Relaxed structures: P4/nmm BiOI(001) on Fm-3m SrF2(110)

3 cells of BiOI(001) on 2 of SrF2(110), with [100] along [1-10]; the film is strained by +2.2% and −3.6% in the plane and +1.9% along its normal. The learned potential PET-MAD placed the film on the substrate, for up to three pairs of terminations. DFT then relaxed up to 6 Å on each side of the interface, with the rest of the substrate held and the rest of the film rigid, and the same atoms of each slab alone.

The interface (12 Bi, 36 F, 12 I, 12 O and 18 Sr atoms), relaxed in r2SCAN+rVV10:
90
Lattice="4.0827 0 0 0 11.5477 0 0 0 50.4" pbc="T T F"
F 2.042 1.354 7.645
F 2.042 4.419 7.638
F 2.042 7.128 7.645
F 2.042 10.193 7.638
Sr 0 0 7.773
Sr 0 5.774 7.773
Sr 2.04 2.887 9.597
Sr 2.04 8.661 9.597
F 0.001 1.447 9.685
F 0.001 4.326 9.683
F 0.001 7.221 9.685
F 0.001 10.1 9.683
Sr 4.082 0 11.722
F 2.042 1.446 11.688
F 2.042 4.326 11.686
Sr 4.082 5.774 11.722
F 2.042 7.22 11.688
F 2.042 10.1 11.686
F 0 1.444 13.743
Sr 2.041 2.887 13.743
F 0 4.33 13.743
F 0 7.217 13.743
Sr 2.041 8.661 13.743
F 0 10.104 13.743
Sr 0 0 15.784
F 2.041 1.444 15.784
F 2.041 4.33 15.784
Sr 0 5.774 15.784
F 2.041 7.217 15.784
F 2.041 10.104 15.784
F 0 1.444 17.826
Sr 2.041 2.887 17.826
F 0 4.33 17.826
F 0 7.217 17.826
Sr 2.041 8.661 17.826
F 0 10.104 17.826
Sr 0 -0.001 19.84
Sr 0 5.774 19.835
F 2.041 1.446 19.879
F 2.041 4.326 19.877
F 2.041 7.22 19.873
F 2.041 10.103 19.875
F 0 1.449 21.884
F 0 4.315 21.87
F 0 7.225 21.869
F 0 10.105 21.883
Sr 2.041 2.882 21.971
Sr 2.041 8.665 21.969
Sr 0 0.007 23.797
Sr 0 5.766 23.769
F 2.042 4.396 23.947
F 2.041 7.136 23.922
F 2.041 10.184 23.932
F 2.041 1.376 23.959
I 4.069 2.602 27.059
I 4.068 10.284 27.118
I 4.069 6.462 27.155
Bi 2.025 0.686 28.949
Bi 2.027 4.508 28.956
Bi 2.027 8.379 28.977
O 4.066 0.678 30.15
O 2.027 2.599 30.231
O 4.069 4.519 30.153
O 2.027 6.45 30.234
O 4.069 8.376 30.155
O 2.027 10.3 30.234
Bi 4.068 2.6 31.42
Bi 4.068 6.449 31.42
Bi 4.068 10.298 31.42
I 2.027 0.675 33.28
I 2.027 4.525 33.28
I 2.027 8.374 33.28
I 4.069 2.599 36.508
I 4.069 6.449 36.508
I 4.069 10.298 36.508
Bi 2.027 0.675 38.367
Bi 2.027 4.524 38.367
Bi 2.027 8.373 38.367
O 4.069 0.675 39.566
O 2.028 2.599 39.635
O 4.069 4.525 39.566
O 2.028 6.448 39.635
O 4.069 8.374 39.566
O 2.028 10.297 39.635
Bi 4.066 2.598 40.83
Bi 4.066 6.447 40.83
Bi 4.066 10.296 40.83
I 2.03 0.675 42.702
I 2.03 4.524 42.702
I 2.03 8.373 42.702

The strained slab of P4/nmm BiOI(001) alone (12 Bi, 12 I and 12 O atoms), relaxed in r2SCAN+rVV10:
36
Lattice="4.0827 0 0 0 11.5477 0 0 0 28.8" pbc="T T F"
I 4.072 2.602 6.594
I 4.071 6.45 6.594
I 4.072 10.299 6.593
Bi 2.024 0.675 8.463
Bi 2.022 4.524 8.463
Bi 2.023 8.373 8.463
O 4.071 0.675 9.658
O 2.027 2.601 9.728
O 4.068 4.524 9.658
O 2.029 6.45 9.729
O 4.07 8.373 9.657
O 2.028 10.299 9.727
Bi 4.069 2.6 10.925
Bi 4.069 6.45 10.925
Bi 4.069 10.299 10.925
I 2.028 0.676 12.785
I 2.028 4.526 12.785
I 2.028 8.375 12.785
I 4.069 2.6 16.013
I 4.069 6.449 16.013
I 4.069 10.299 16.013
Bi 2.027 0.676 17.873
Bi 2.027 4.525 17.873
Bi 2.027 8.374 17.873
O 4.069 0.676 19.071
O 2.028 2.599 19.14
O 4.069 4.526 19.071
O 2.028 6.449 19.14
O 4.069 8.375 19.071
O 2.028 10.298 19.14
Bi 4.066 2.599 20.335
Bi 4.066 6.448 20.335
Bi 4.066 10.297 20.335
I 2.03 0.676 22.207
I 2.03 4.525 22.207
I 2.03 8.374 22.207
